Crystal record: Li3PdGa2Al3 (P-62m)

This crystal was modelled from Mg3PdGa2Al3 (P-62m; itself a constructed crystal) by replacing Mg by Li.

We optimised the atoms and lattice with plane-wave PBEsol in our DFT code, keeping the symmetry. For comparison we relaxed it with the machine-learned potential PET-MAD-S 1.6.

Computing times, on virtual CPUs of a shared AMD EPYC server
Method | k-points | One run
PBEsol (our DFT code) | 5×5×8 | 18 s on 1 CPU
r2SCAN (our DFT code) | 5×5×8 | 17 s on 1 CPU
r2SCAN-L (VASP) | 5×5×8 | not given
HSE06 (our DFT code) | 5×5×8 | 74 s on 2 CPUs
PET-MAD-S 1.6 | n/a | under 1 s on 1 CPU
One run is the wall time to compute the 9-atom cell from scratch, at fixed geometry with those k-points, plus any analysis of its bands, orbitals and charges, which differs between methods.

The cell's proportions changed by 46% as it relaxed. The density of states is a broadened average over interpolated bands, and can be 20% or more from the value at the Fermi level itself.

The crystal is hexagonal (P-62m). Its primitive cell in JSON:
{"lattice_angstrom": [[7.401, 0.0, 0.0], [-3.7005, 6.4095, 0.0], [0.0, 0.0, 2.8753]], "species": ["Li", "Li", "Li", "Al", "Al", "Al", "Ga", "Ga", "Pd"], "fractional": [[0.0, 0.6275, 0.0], [0.6275, 0.0, 0.0], [0.3725, 0.3725, 0.0], [0.0, 0.2883, 0.5], [0.2883, 0.0, 0.5], [0.7117, 0.7117, 0.5], [0.6667, 0.3333, 0.5], [0.3333, 0.6667, 0.5], [0.0, 0.0, 0.0]]}

At 0 K, PBEsol finds no imaginary vibration at the zone centre.

Property | Method and value
Formation energy (eV/atom) | PBEsol gives −0.409, PET-MAD-S 1.6 gives −0.427
Volume per atom (Å³) | PBEsol gives 15.15, PET-MAD-S 1.6 gives 15.45
Bulk modulus (GPa) | PBEsol gives 71, PET-MAD-S 1.6 gives 64
Density of states at E_F (states/eV per atom) | PBEsol gives 0.28
Shear modulus (GPa) | PBEsol gives 37, PET-MAD-S 1.6 gives 43

It has no band gap in PBEsol, and the states at the Fermi level are mainly Al p and Ga p. It has none in HSE06 either. With 7×7×11 k-points in place of 5×5×8, PBEsol gives a density of states at E_F of 0.33 states/eV per atom.